Relaxed structures: P42/mnm MoO2(101) on R-3m Sb(0001)

4 cells of MoO2(101) on 7 of Sb(0001), with [1-2-1] along [41-50]; the film is strained by +2.1% and +1.0% in the plane and −1.0% along its normal. The learned potential PET-MAD placed the film on the substrate, for up to three pairs of terminations. DFT then relaxed up to 6 Å on each side of the interface, with the rest of the substrate held and the rest of the film rigid, and the same atoms of each slab alone.

The interface (40 Mo, 80 O and 56 Sb atoms), relaxed in r2SCAN+rVV10:
176
Lattice="-2.1648 11.2488 0 -8.6593 -7.4992 0 0 0 40.32" pbc="T T F"
Sb -8.659 -7.494 7.358
Sb -6.494 -3.744 7.358
Sb -8.659 0.005 7.358
Sb -4.329 0.005 7.358
Sb -6.494 3.755 7.358
Sb -2.164 3.755 7.358
Sb -4.329 7.504 7.358
Sb -8.656 -2.495 8.86
Sb -4.327 -2.495 8.86
Sb -6.492 1.255 8.86
Sb -2.162 1.255 8.86
Sb -8.656 5.004 8.86
Sb -4.327 5.004 8.86
Sb -2.162 8.754 8.86
Sb -8.654 -4.996 11.18
Sb -6.49 -1.246 11.18
Sb -2.16 -1.246 11.18
Sb -8.654 2.503 11.18
Sb -4.325 2.503 11.18
Sb -6.49 6.253 11.18
Sb -2.16 6.253 11.18
Sb -6.495 -3.75 12.669
Sb -8.659 0 12.669
Sb -4.33 0 12.669
Sb 0 0 12.669
Sb -6.495 3.75 12.669
Sb -2.165 3.75 12.669
Sb -4.33 7.499 12.669
Sb -8.659 -2.5 14.931
Sb -4.33 -2.5 14.931
Sb -6.495 1.25 14.931
Sb -2.165 1.25 14.931
Sb -8.659 5 14.931
Sb -4.33 5 14.931
Sb -2.165 8.749 14.931
Sb -8.678 -5.021 16.436
Sb -2.156 -1.246 16.431
Sb -8.675 2.509 16.401
Sb -2.175 6.259 16.414
Sb -6.519 -1.251 16.459
Sb -6.518 6.237 16.463
Sb -4.441 2.546 16.559
Sb -8.732 0.106 18.52
Sb -4.147 -0.009 18.62
Sb -2.092 3.867 18.627
Sb -6.538 3.549 18.706
Sb -4.385 7.354 18.773
Sb -8.619 -7.428 18.96
Sb -6.49 -3.738 18.99
Sb -6.421 0.962 20.021
Sb -4.393 4.731 20.137
Sb -8.742 -2.186 20.159
Sb -2.148 1.463 20.189
Sb -4.207 -2.458 20.259
Sb -2.295 8.715 20.25
Sb -8.952 5.169 20.749
O -5.961 -3.79 22.619
O -8.733 -3.199 22.642
O -1.657 -0.293 22.596
O -4.313 0.847 22.575
O -7.077 1.751 22.635
O -9.689 2.768 22.631
O -2.651 5.6 22.602
O -5.449 6.404 22.585
Mo -7.664 -4.586 23.041
Mo -4.231 -3.252 23.002
Mo -9.568 -1.414 23.049
Mo -6.039 0.237 23.018
Mo -2.543 1.362 22.976
Mo -7.973 3.347 23.049
Mo -4.393 4.908 22.968
Mo -2.741 9.494 23.034
O -7.446 -0.965 23.614
O -4.614 -1.507 23.711
O -9.995 0.332 23.651
O -0.421 1.782 23.722
O -2.958 3.128 23.665
O -5.806 3.782 23.675
O -4.164 8.399 23.699
O -8.399 5.085 23.785
O -7.233 -3.731 24.837
O -2.742 0.507 24.814
O -5.617 0.986 24.801
O -8.178 2.429 24.819
O -1.114 5.2 24.787
O -3.986 5.663 24.81
O -6.529 7.088 24.825
O -2.381 10.346 24.821
Mo -7.817 -1.943 25.499
Mo -4.295 -0.508 25.498
Mo -0.797 0.867 25.511
Mo -9.716 1.365 25.506
Mo -6.207 2.777 25.496
Mo -2.694 4.153 25.49
Mo -8.082 6.069 25.53
Mo -4.578 7.43 25.499
O -3.139 -2.052 26.042
O -5.963 -1.439 26.046
O -8.546 -0.182 26.037
O -1.525 2.625 26.048
O -4.338 3.245 26.041
O -6.925 4.516 26.049
O -2.706 7.921 26.037
O -7.592 -6.125 26.061
O -8.592 -2.797 27.122
O -1.56 0.012 27.146
O -4.371 0.641 27.13
O -6.97 1.895 27.122
O -9.789 2.507 27.133
O -2.748 5.324 27.121
O -5.342 6.577 27.135
O -5.989 -4.04 27.154
Mo -8.347 -6.996 27.679
Mo -6.724 -2.309 27.679
Mo -3.206 -0.9 27.677
Mo -8.618 0.975 27.677
Mo -5.1 2.378 27.679
Mo -1.583 3.787 27.677
Mo -6.995 5.662 27.677
Mo -3.476 7.065 27.679
O -8.979 -5.211 28.399
O -4.805 -1.918 28.393
O -7.356 -0.524 28.399
O -3.181 2.769 28.393
O -5.732 4.163 28.399
O -8.593 4.644 28.393
O -1.558 7.456 28.393
O -4.108 8.85 28.399
O -7.035 -3.272 29.445
O -2.856 0.048 29.444
O -5.412 1.415 29.445
O -8.268 1.923 29.444
O -1.232 4.735 29.444
O -3.788 6.102 29.445
O -6.644 6.61 29.444
O -2.164 10.789 29.445
Mo -8.602 -4.213 30.176
Mo -5.128 -2.933 30.176
Mo -6.978 0.474 30.176
Mo -3.504 1.754 30.176
Mo -8.916 3.629 30.176
Mo -5.354 5.161 30.176
Mo -1.88 6.441 30.176
Mo -3.731 9.848 30.176
O -7.484 -5.828 30.714
O -3.249 -2.354 30.72
O -5.86 -1.141 30.714
O -8.661 -0.479 30.72
O -1.625 2.333 30.72
O -4.237 3.546 30.714
O -7.038 4.207 30.72
O -2.613 8.233 30.714
O -5.815 -3.799 31.876
O -8.605 -3.11 31.878
O -1.57 -0.298 31.878
O -4.191 0.889 31.876
O -6.982 1.577 31.878
O -9.604 2.763 31.876
O -2.568 5.576 31.876
O -5.358 6.264 31.878
Mo -7.564 -4.823 32.322
Mo -3.934 -3.096 32.326
Mo -9.346 -1.222 32.326
Mo -5.94 -0.136 32.322
Mo -2.31 1.591 32.326
Mo -7.722 3.466 32.326
Mo -4.316 4.551 32.322
Mo -2.693 9.238 32.322
O -4.746 -1.573 33.03
O -7.521 -0.829 33.031
O -10.158 0.302 33.03
O -0.485 1.983 33.031
O -3.123 3.114 33.03
O -5.897 3.858 33.031
O -8.535 4.989 33.03
O -4.274 8.545 33.031

The strained slab of P42/mnm MoO2(101) alone (40 Mo and 80 O atoms), relaxed in r2SCAN+rVV10:
120
Lattice="-2.1648 11.2488 0 -8.6593 -7.4992 0 0 0 24" pbc="T T F"
O -5.968 -3.907 6.775
O -8.694 -3.025 6.776
O -1.658 -0.213 6.776
O -4.344 0.78 6.775
O -7.07 1.661 6.776
O -9.756 2.655 6.775
O -2.721 5.467 6.775
O -5.446 6.348 6.776
Mo -7.723 -4.505 7.311
Mo -4.29 -3.345 7.311
Mo -9.703 -1.47 7.311
Mo -6.1 0.182 7.311
Mo -2.667 1.342 7.311
Mo -8.079 3.217 7.311
Mo -4.476 4.869 7.311
Mo -2.853 9.556 7.31
O -4.644 -1.592 7.912
O -7.462 -0.976 7.912
O -10.056 0.282 7.913
O -0.426 1.836 7.912
O -3.021 3.095 7.912
O -5.838 3.711 7.912
O -8.433 4.969 7.913
O -4.215 8.398 7.912
O -7.247 -3.73 9.022
O -2.771 0.439 9.022
O -5.623 0.957 9.022
O -8.184 2.314 9.023
O -1.148 5.126 9.023
O -4 5.644 9.022
O -6.56 7.001 9.023
O -2.376 10.331 9.022
Mo -7.876 -1.956 9.764
Mo -4.364 -0.566 9.763
Mo -0.841 0.856 9.764
Mo -9.777 1.309 9.763
Mo -6.253 2.731 9.764
Mo -2.741 4.121 9.763
Mo -8.153 5.996 9.763
Mo -4.629 7.418 9.764
O -7.631 -6.156 10.294
O -3.196 -2.104 10.293
O -6.007 -1.47 10.294
O -8.608 -0.229 10.293
O -1.573 2.583 10.293
O -4.384 3.217 10.294
O -6.984 4.458 10.293
O -2.76 7.904 10.294
O -6.038 -4.082 11.364
O -8.641 -2.845 11.364
O -1.605 -0.033 11.364
O -4.415 0.605 11.364
O -7.017 1.842 11.365
O -9.827 2.48 11.364
O -2.791 5.292 11.364
O -5.393 6.529 11.364
Mo -8.399 -7.034 11.926
Mo -6.775 -2.347 11.926
Mo -3.258 -0.939 11.924
Mo -8.67 0.936 11.924
Mo -5.152 2.34 11.926
Mo -1.634 3.748 11.924
Mo -7.046 5.623 11.924
Mo -3.528 7.027 11.926
O -9.031 -5.249 12.646
O -4.856 -1.956 12.641
O -7.407 -0.562 12.646
O -3.233 2.731 12.641
O -5.784 4.125 12.646
O -8.645 4.606 12.641
O -1.609 7.418 12.641
O -4.16 8.812 12.646
O -7.087 -3.31 13.692
O -2.907 0.009 13.691
O -5.463 1.377 13.692
O -8.319 1.884 13.691
O -1.283 4.696 13.691
O -3.84 6.064 13.692
O -6.695 6.571 13.691
O -2.216 10.751 13.692
Mo -8.653 -4.252 14.423
Mo -5.179 -2.971 14.423
Mo -7.029 0.435 14.423
Mo -3.555 1.715 14.423
Mo -8.968 3.59 14.423
Mo -5.406 5.122 14.423
Mo -1.932 6.402 14.423
Mo -3.782 9.809 14.423
O -7.536 -5.867 14.961
O -3.301 -2.393 14.967
O -5.912 -1.18 14.961
O -8.713 -0.518 14.967
O -1.677 2.294 14.967
O -4.288 3.507 14.961
O -7.089 4.169 14.967
O -2.665 8.194 14.961
O -5.867 -3.837 16.123
O -8.657 -3.149 16.125
O -1.621 -0.336 16.125
O -4.243 0.85 16.123
O -7.033 1.538 16.125
O -9.655 2.725 16.123
O -2.619 5.537 16.123
O -5.41 6.225 16.125
Mo -7.615 -4.861 16.569
Mo -3.985 -3.135 16.573
Mo -9.397 -1.26 16.573
Mo -5.991 -0.174 16.569
Mo -2.362 1.552 16.573
Mo -7.774 3.427 16.573
Mo -4.368 4.513 16.569
Mo -2.744 9.2 16.569
O -4.798 -1.611 17.278
O -7.572 -0.868 17.278
O -0.537 1.945 17.278
O -3.174 3.076 17.278
O -5.949 3.819 17.278
O -8.586 4.95 17.278
O -1.551 7.763 17.278
O -4.325 8.506 17.278
